Relaxed structures from a DFT study of Co on Si's site at the Frank partial of interstitial type in Si (Fd-3m)

They can include metastable forms and reference structures, such as a clean host or a free molecule. Learned potentials proposed many of the starting structures, and made any amorphous part.

The defect in the perfect supercell (CoSi575, net moment 1 μB), relaxed in r2SCAN:
576
Lattice="20.0042 -18.8602 0 20.0042 18.8602 0 0 0 15.3993" pbc="T T T"
Si 22.226 -15.718 0
Si 22.228 -13.36 0.001
Si 17.781 -12.575 -0.001
Si 24.451 -12.574 0.004
Si 17.783 -10.217 0
Si 24.452 -10.216 0.005
Si 13.336 -9.431 -0.001
Si 20.006 -9.43 0.002
Si 26.676 -9.431 0.009
Si 13.337 -7.073 0
Si 20.008 -7.072 0.002
Si 26.684 -7.076 0.005
Si 8.889 -6.288 -0.001
Si 15.56 -6.286 0.001
Si 22.233 -6.286 0.003
Si 28.916 -6.296 0.013
Si 8.89 -3.93 -0.001
Si 15.56 -3.929 0.002
Si 22.23 -3.929 0.002
Si 11.113 -3.144 0.001
Si 17.782 -3.142 0.002
Si 24.454 -3.145 0.001
Si 4.444 -0.787 -0.001
Si 11.113 -0.786 0.002
Si 17.782 -0.784 0.002
Si 24.452 -0.787 0
Si 6.667 -0.002 0
Si 13.336 0.001 0.002
Si 20.005 0.001 0.001
Si 6.667 2.356 0.002
Si 13.335 2.359 0.004
Si 20.003 2.359 0.001
Si 8.889 3.14 0.004
Si 15.557 3.148 0.003
Si 22.226 3.144 0
Si 8.888 5.497 0.007
Si 15.554 5.507 0.003
Si 22.225 5.501 -0.001
Si 11.11 6.276 0.011
Si 17.777 6.29 0.001
Si 11.11 8.63 0.019
Si 13.322 9.426 0.019
Si 18.892 -15.718 1.923
Si 18.893 -13.36 1.924
Si 25.559 -13.362 1.929
Si 14.447 -12.576 1.922
Si 21.116 -12.574 1.926
Si 14.448 -10.217 1.924
Si 21.117 -10.216 1.927
Si 27.781 -10.22 1.936
Si 10.002 -9.431 1.923
Si 16.671 -9.43 1.925
Si 23.34 -9.43 1.929
Si 10.002 -7.073 1.924
Si 16.672 -7.072 1.926
Si 23.343 -7.073 1.928
Si 12.225 -6.287 1.925
Si 18.895 -6.286 1.927
Si 25.568 -6.287 1.93
Si 32.218 -6.301 1.948
Si 5.555 -3.931 1.923
Si 12.225 -3.929 1.926
Si 18.894 -3.928 1.927
Si 25.566 -3.931 1.925
Si 32.227 -3.946 1.91
Si 34.446 -3.151 1.913
Si 7.778 -3.145 1.924
Si 14.448 -3.143 1.927
Si 21.118 -3.143 1.927
Si 27.79 -3.149 1.92
Si 1.108 -0.789 1.921
Si 7.778 -0.787 1.925
Si 14.447 -0.785 1.927
Si 21.116 -0.785 1.926
Si 27.788 -0.792 1.92
Si 34.45 -0.793 1.916
Si 3.331 -0.003 1.923
Si 10.001 -0.002 1.927
Si 16.67 0.002 1.927
Si 23.34 0 1.924
Si 30.016 -0.025 1.903
Si 36.672 -0.003 1.918
Si 30.012 2.34 1.912
Si 3.332 2.355 1.925
Si 10.001 2.356 1.929
Si 16.669 2.36 1.928
Si 23.338 2.357 1.924
Si 36.674 2.355 1.921
Si 5.555 3.141 1.927
Si 12.224 3.14 1.931
Si 18.891 3.145 1.926
Si 25.561 3.142 1.922
Si 32.23 3.137 1.918
Si 12.224 5.496 1.935
Si 18.89 5.503 1.926
Si 25.56 5.499 1.923
Si 32.229 5.497 1.92
Si 7.777 6.283 1.932
Si 14.444 6.284 1.932
Si 21.113 6.287 1.924
Si 27.784 6.284 1.921
Si 14.443 8.64 1.938
Si 21.111 8.645 1.923
Si 27.783 8.642 1.922
Si 9.998 9.424 1.94
Si 16.66 9.432 1.923
Si 23.334 9.43 1.922
Si 16.63 11.788 1.9
Si 23.333 11.787 1.92
Si 18.865 12.572 1.909
Si 25.557 12.572 1.922
Si 18.884 14.928 1.916
Si 21.109 15.714 1.919
Si 29.998 -7.079 1.95
Si 20.004 -16.504 3.848
Si 22.226 -15.718 3.85
Si 15.559 -13.36 3.847
Si 17.782 -12.573 3.849
Si 11.114 -10.218 3.847
Si 13.337 -9.431 3.849
Si 13.338 -7.073 3.85
Si 8.889 -6.288 3.849
Si 8.89 -3.93 3.849
Si 28.896 -3.931 3.849
Si 35.559 -3.931 3.839
Si 4.442 -3.145 3.847
Si 31.118 -3.147 3.833
Si 4.444 -0.788 3.848
Si 24.452 -0.787 3.849
Si 31.119 -0.791 3.839
Si 37.784 -0.787 3.843
Si -0.002 -0.001 3.846
Si 26.676 -0.003 3.845
Si 33.34 -0.002 3.84
Si 26.674 2.355 3.846
Si 33.341 2.355 3.844
Si 22.226 3.144 3.85
Si 28.898 3.135 3.838
Si 35.563 3.142 3.845
Si 22.225 5.501 3.85
Si 28.897 5.495 3.843
Si 24.448 6.286 3.848
Si 31.118 6.284 3.845
Si 17.776 8.648 3.849
Si 24.447 8.643 3.847
Si 19.999 9.431 3.847
Si 26.67 9.428 3.847
Si 19.988 11.788 3.837
Si 26.67 11.786 3.847
Si 15.551 12.572 3.843
Si 22.216 12.573 3.842
Si 22.223 14.93 3.844
Si 17.778 15.715 3.842
Si 22.227 -13.36 3.852
Si 24.449 -12.574 3.854
Si 17.783 -10.216 3.85
Si 24.449 -10.217 3.856
Si 20.006 -9.429 3.852
Si 26.671 -9.432 3.859
Si 20.008 -7.072 3.852
Si 26.669 -7.074 3.86
Si 15.561 -6.286 3.852
Si 22.231 -6.286 3.853
Si 28.888 -6.288 3.867
Si 15.56 -3.928 3.852
Si 22.23 -3.929 3.852
Si 11.113 -3.144 3.851
Si 17.783 -3.141 3.853
Si 24.453 -3.144 3.85
Si 11.113 -0.787 3.852
Si 17.781 -0.783 3.853
Si 6.667 -0.002 3.85
Si 13.336 -0.001 3.853
Si 20.005 0.001 3.852
Si 6.667 2.356 3.852
Si 13.336 2.356 3.856
Si 20.003 2.359 3.852
Si 8.889 3.141 3.854
Si 15.558 3.144 3.855
Si 8.89 5.498 3.857
Si 15.557 5.501 3.857
Si 11.112 6.284 3.859
Si 17.778 6.289 3.851
Si 11.111 8.64 3.863
Si 13.333 9.426 3.863
Si 13.334 11.781 3.864
Si 18.893 -15.716 5.773
Si 18.894 -13.359 5.774
Si 25.561 -13.36 5.779
Si 14.448 -12.573 5.772
Si 21.116 -12.573 5.776
Si 14.449 -10.216 5.774
Si 21.117 -10.215 5.778
Si 27.784 -10.216 5.783
Si 10.002 -9.432 5.772
Si 16.672 -9.429 5.776
Si 23.339 -9.43 5.78
Si 10.001 -7.074 5.773
Si 16.674 -7.072 5.777
Si 23.339 -7.072 5.781
Si 30.005 -7.073 5.787
Si 12.225 -6.287 5.775
Si 18.899 -6.286 5.779
Si 25.561 -6.286 5.785
Si 32.224 -6.283 5.776
Si 5.555 -3.931 5.772
Si 12.225 -3.929 5.776
Si 18.895 -3.928 5.777
Si 25.562 -3.929 5.777
Si 32.229 -3.928 5.76
Si 7.778 -3.145 5.774
Si 14.448 -3.143 5.777
Si 21.119 -3.143 5.777
Si 27.785 -3.143 5.774
Si 34.451 -3.142 5.763
Si 1.111 -0.786 5.771
Si 7.779 -0.787 5.775
Si 14.448 -0.785 5.779
Si 21.117 -0.785 5.776
Si 27.785 -0.786 5.771
Si 34.452 -0.785 5.766
Si 3.334 0 5.773
Si 10.002 -0.001 5.777
Si 16.669 0.004 5.779
Si 23.341 -0.001 5.775
Si 30.006 0.001 5.763
Si 36.675 0.001 5.768
Si 3.334 2.357 5.775
Si 10.002 2.357 5.779
Si 16.668 2.363 5.782
Si 23.339 2.357 5.774
Si 30.007 2.357 5.767
Si 36.675 2.358 5.771
Si 5.556 3.143 5.777
Si 12.224 3.143 5.78
Si 18.891 3.146 5.777
Si 25.562 3.142 5.772
Si 32.23 3.143 5.768
Si 12.224 5.501 5.783
Si 18.889 5.504 5.777
Si 25.561 5.499 5.772
Si 32.23 5.501 5.771
Si 7.779 6.287 5.781
Si 14.446 6.288 5.783
Si 21.113 6.288 5.775
Si 27.785 6.282 5.769
Si 14.446 8.644 5.787
Si 21.11 8.646 5.774
Si 27.783 8.641 5.771
Si 10.001 9.43 5.786
Si 16.667 9.432 5.776
Si 23.334 9.43 5.772
Si 16.669 11.789 5.766
Si 23.33 11.787 5.769
Si 18.89 12.574 5.769
Si 25.555 12.572 5.771
Si 18.892 14.932 5.767
Si 21.114 15.717 5.77
Si 20.006 -16.501 7.698
Si 22.228 -15.716 7.7
Si 15.56 -13.358 7.697
Si 22.229 -13.358 7.701
Si 17.783 -12.572 7.699
Si 24.451 -12.572 7.704
Si 11.114 -10.217 7.698
Si 17.784 -10.214 7.701
Si 24.453 -10.215 7.705
Si 13.337 -9.43 7.699
Si 20.008 -9.428 7.703
Si 26.675 -9.429 7.709
Si 13.337 -7.073 7.7
Si 20.012 -7.071 7.706
Si 26.677 -7.071 7.709
Si 8.888 -6.288 7.698
Si 15.561 -6.286 7.701
Si 22.237 -6.286 7.71
Si 28.898 -6.285 7.713
Si 8.89 -3.93 7.699
Si 15.56 -3.929 7.702
Si 22.231 -3.929 7.703
Si 28.897 -3.928 7.698
Si 35.565 -3.925 7.687
Si 4.445 -3.144 7.697
Si 11.113 -3.143 7.701
Si 17.783 -3.142 7.702
Si 24.454 -3.144 7.703
Si 31.117 -3.134 7.679
Si 4.446 -0.786 7.698
Si 11.114 -0.785 7.702
Si 17.782 -0.784 7.703
Si 24.452 -0.787 7.7
Si 31.118 -0.78 7.687
Si 37.787 -0.784 7.693
Si 0.001 0.001 7.696
Si 6.668 0 7.7
Si 13.336 0.002 7.703
Si 20.005 0.002 7.701
Si 26.674 -0.001 7.698
Si 33.342 0.003 7.69
Si 6.668 2.358 7.702
Si 13.335 2.36 7.706
Si 20.004 2.36 7.702
Si 26.673 2.356 7.697
Si 33.342 2.36 7.693
Si 8.891 3.145 7.704
Si 22.227 3.144 7.699
Si 28.896 3.142 7.694
Si 35.564 3.145 7.695
Si 15.555 3.153 7.709
Si 8.892 5.502 7.706
Si 15.553 5.515 7.715
Si 22.225 5.502 7.699
Si 28.895 5.499 7.696
Si 11.113 6.29 7.708
Si 17.778 6.291 7.704
Si 24.449 6.286 7.698
Si 31.118 6.286 7.696
Si 11.113 8.648 7.711
Si 17.775 8.648 7.703
Si 24.447 8.644 7.697
Si 13.334 9.438 7.71
Si 19.999 9.432 7.7
Si 26.671 9.428 7.697
Si 13.34 11.793 7.69
Si 20 11.789 7.696
Si 26.669 11.786 7.696
Si 15.559 12.578 7.69
Si 22.224 12.574 7.697
Si 22.227 14.931 7.695
Si 17.783 15.719 7.691
Si 18.895 -15.714 9.623
Si 18.896 -13.357 9.624
Si 25.564 -13.357 9.628
Si 14.448 -12.574 9.623
Si 21.119 -12.571 9.626
Si 14.449 -10.216 9.624
Si 21.121 -10.213 9.628
Si 27.79 -10.212 9.633
Si 10.002 -9.431 9.623
Si 16.672 -9.43 9.626
Si 23.345 -9.427 9.631
Si 30.011 -9.422 9.637
Si 10.001 -7.073 9.623
Si 16.673 -7.072 9.626
Si 23.357 -7.071 9.637
Si 30.019 -7.064 9.636
Si 12.224 -6.287 9.624
Si 18.896 -6.286 9.628
Si 25.588 -6.286 9.644
Si 32.235 -6.269 9.605
Si 5.556 -3.93 9.623
Si 12.225 -3.929 9.625
Si 18.895 -3.928 9.627
Si 25.568 -3.93 9.629
Si 32.231 -3.916 9.597
Si 7.779 -3.143 9.624
Si 14.448 -3.143 9.626
Si 21.118 -3.143 9.628
Si 27.79 -3.146 9.627
Si 34.455 -3.137 9.61
Si 1.113 -0.784 9.621
Si 7.78 -0.785 9.625
Si 14.448 -0.785 9.627
Si 21.117 -0.785 9.626
Si 27.787 -0.788 9.623
Si 34.455 -0.781 9.613
Si 3.335 0.001 9.623
Si 10.002 0.002 9.627
Si 16.67 0.003 9.627
Si 23.34 0 9.625
Si 30.008 -0.001 9.615
Si 36.677 0.004 9.617
Si 3.336 2.359 9.625
Si 10.003 2.361 9.629
Si 16.669 2.362 9.629
Si 23.339 2.358 9.624
Si 30.008 2.356 9.619
Si 36.677 2.36 9.62
Si 5.558 3.145 9.627
Si 12.225 3.149 9.63
Si 18.892 3.146 9.627
Si 25.562 3.142 9.623
Si 32.23 3.143 9.619
Si 12.224 5.509 9.634
Si 18.89 5.504 9.627
Si 25.561 5.5 9.623
Si 32.23 5.5 9.621
Si 7.782 6.29 9.631
Si 14.439 6.313 9.642
Si 21.114 6.288 9.625
Si 27.784 6.284 9.622
Si 21.112 8.646 9.624
Si 27.783 8.642 9.622
Si 16.663 9.439 9.629
Si 23.335 9.43 9.623
Si 16.664 11.794 9.618
Si 23.334 11.788 9.623
Si 18.889 12.577 9.621
Si 25.558 12.572 9.623
Si 18.896 14.934 9.616
Si 21.118 15.718 9.619
Si 14.432 8.683 9.654
Si 20.007 -16.5 11.548
Si 22.229 -15.714 11.55
Si 15.56 -13.359 11.547
Si 17.783 -12.573 11.549
Si 11.113 -10.217 11.548
Si 13.336 -9.431 11.549
Si 13.337 -7.073 11.549
Si 8.889 -6.288 11.548
Si 8.89 -3.93 11.549
Si 28.91 -3.932 11.549
Si 35.574 -3.919 11.531
Si 4.444 -3.144 11.548
Si 31.13 -3.148 11.529
Si 4.446 -0.785 11.548
Si 24.452 -0.787 11.55
Si 31.123 -0.787 11.539
Si 37.789 -0.782 11.543
Si 0.003 0.003 11.546
Si 26.676 -0.002 11.548
Si 33.343 -0.001 11.539
Si 26.673 2.355 11.548
Si 33.342 2.357 11.544
Si 22.227 3.144 11.549
Si 28.897 3.139 11.546
Si 35.564 3.143 11.546
Si 22.225 5.502 11.549
Si 28.896 5.497 11.547
Si 24.449 6.286 11.548
Si 31.118 6.285 11.547
Si 24.448 8.644 11.548
Si 19.999 9.432 11.549
Si 26.671 9.429 11.547
Si 19.995 11.79 11.548
Si 26.67 11.787 11.548
Si 15.546 12.59 11.54
Si 22.221 12.574 11.547
Si 22.225 14.931 11.546
Si 17.789 15.724 11.539
Si 22.231 -13.356 11.552
Si 24.455 -12.569 11.554
Si 17.784 -10.215 11.55
Si 24.459 -10.211 11.556
Si 20.007 -9.429 11.552
Si 26.686 -9.424 11.56
Si 20.01 -7.071 11.553
Si 26.719 -7.068 11.574
Si 15.56 -6.286 11.551
Si 22.234 -6.286 11.555
Si 28.969 -6.286 11.596
Si 15.56 -3.929 11.551
Si 22.231 -3.928 11.552
Si 11.113 -3.143 11.55
Si 17.782 -3.142 11.552
Si 24.455 -3.144 11.552
Si 11.114 -0.785 11.551
Si 17.782 -0.784 11.552
Si 6.668 0.001 11.55
Si 13.336 0.002 11.552
Si 20.005 0.001 11.551
Si 6.67 2.36 11.552
Si 13.335 2.36 11.554
Si 20.004 2.359 11.551
Si 8.892 3.148 11.553
Si 15.556 3.15 11.553
Si 8.895 5.507 11.556
Si 15.554 5.51 11.556
Si 11.116 6.299 11.558
Si 17.778 6.292 11.552
Si 11.117 8.66 11.565
Si 17.774 8.65 11.553
Si 13.314 9.507 11.588
Si 13.282 11.906 11.589
Si 32.247 -4.054 13.396
Si 18.892 -15.72 13.472
Si 18.893 -13.361 13.474
Si 25.566 -13.354 13.478
Si 14.448 -12.575 13.472
Si 21.117 -12.574 13.476
Si 14.448 -10.217 13.474
Si 21.119 -10.215 13.477
Si 27.795 -10.204 13.486
Si 10.002 -9.431 13.473
Si 16.671 -9.43 13.475
Si 23.343 -9.429 13.479
Si 10.002 -7.073 13.473
Si 16.672 -7.072 13.476
Si 23.349 -7.072 13.478
Si 30.144 -7.048 13.538
Si 12.225 -6.287 13.474
Si 18.896 -6.286 13.477
Si 25.576 -6.287 13.481
Co 32.268 -6.303 13.484
Si 5.555 -3.93 13.473
Si 12.225 -3.929 13.475
Si 18.895 -3.928 13.476
Si 25.569 -3.93 13.476
Si 34.444 -3.165 13.451
Si 7.779 -3.144 13.474
Si 14.448 -3.143 13.476
Si 21.118 -3.143 13.477
Si 27.794 -3.15 13.473
Si 1.111 -0.786 13.471
Si 7.779 -0.786 13.475
Si 14.448 -0.785 13.477
Si 21.117 -0.785 13.476
Si 27.787 -0.792 13.472
Si 34.445 -0.798 13.462
Si 3.334 0.001 13.473
Si 10.002 0 13.476
Si 16.67 0.003 13.476
Si 23.34 0 13.475
Si 30.012 -0.012 13.467
Si 36.671 -0.008 13.467
Si 30.009 2.349 13.47
Si 3.336 2.359 13.474
Si 10.002 2.359 13.478
Si 16.668 2.362 13.477
Si 23.338 2.357 13.474
Si 36.672 2.352 13.47
Si 5.559 3.146 13.476
Si 12.224 3.146 13.478
Si 18.892 3.146 13.476
Si 25.561 3.142 13.472
Si 32.23 3.14 13.469
Si 12.224 5.505 13.481
Si 18.89 5.504 13.476
Si 25.56 5.5 13.473
Si 32.23 5.498 13.471
Si 7.787 6.294 13.481
Si 14.442 6.302 13.479
Si 21.113 6.288 13.474
Si 27.784 6.284 13.472
Si 21.111 8.646 13.473
Si 27.783 8.642 13.472
Si 14.432 8.665 13.484
Si 10.024 9.445 13.497
Si 16.658 9.438 13.475
Si 23.335 9.43 13.473
Si 16.644 11.795 13.468
Si 23.333 11.787 13.472
Si 18.875 12.574 13.471
Si 25.558 12.572 13.473
Si 18.887 14.931 13.468
Si 21.112 15.716 13.471
Si 31.144 -3.213 15.349
Si 20.003 -16.505 15.397
Si 15.558 -13.363 15.397
Si 11.114 -10.218 15.397
Si 28.905 -3.941 15.397
Si 35.547 -3.94 15.383
Si 4.443 -3.145 15.397
Si 31.13 -0.83 15.373
Si 37.781 -0.792 15.393
Si 26.675 -0.003 15.396
Si 33.34 -0.013 15.388
Si 33.339 2.349 15.392
Si 26.673 2.354 15.396
Si 28.897 3.138 15.394
Si 35.562 3.138 15.395
Si 28.896 5.497 15.396
Si 24.448 6.286 15.397
Si 31.118 6.285 15.396
Si 17.773 8.648 15.398
Si 24.447 8.644 15.397
Si 19.997 9.431 15.397
Si 26.671 9.429 15.397
Si 13.213 11.782 15.37
Si 19.992 11.788 15.393
Si 26.67 11.786 15.397
Si 15.48 12.566 15.366
Si 22.218 12.573 15.396
Si 22.223 14.93 15.395
Si 17.769 15.71 15.391
Si 20 18.857 15.395
